Relaxed structures from a DFT study of gaseous Zn(GeH3)Cl; name: chloro(germyl)zinc

They can include metastable forms and fragments. An ion may have rearranged or come apart. Learned potentials proposed many of the starting structures.

The neutral form of Zn(GeH3)Cl (1 Cl, 1 Ge, 3 H and 1 Zn atoms, singlet), relaxed in ωB97X-D3(BJ):
6
pbc="F F F"
Zn 0.54 -0.705 1.209
Ge -0.311 0.406 -0.696
H -0.42 1.918 -0.451
H 0.601 0.193 -1.913
H -1.709 -0.113 -1.061
Cl 1.299 -1.699 2.913

The cation of Zn(GeH3)Cl (1 Cl, 1 Ge, 3 H and 1 Zn atoms, charge +1, doublet), relaxed in ωB97X-D3(BJ):
6
pbc="F F F"
Zn 0.573 -0.996 1.005
Ge -0.433 0.75 -0.753
H -0.344 1.976 0.142
H 0.626 0.552 -1.827
H -1.781 0.065 -0.922
Cl 1.359 -2.347 2.354

The anion of Zn(GeH3)Cl (1 Cl, 1 Ge, 3 H and 1 Zn atoms, charge -1, doublet), relaxed in ωB97X-D3(BJ):
6
pbc="F F F"
Zn 0.439 -1.726 0.504
Ge -0.303 0.417 -0.514
H -0.29 1.753 0.302
H 0.498 0.816 -1.797
H -1.766 0.389 -1.064
Cl 1.422 -1.649 2.568
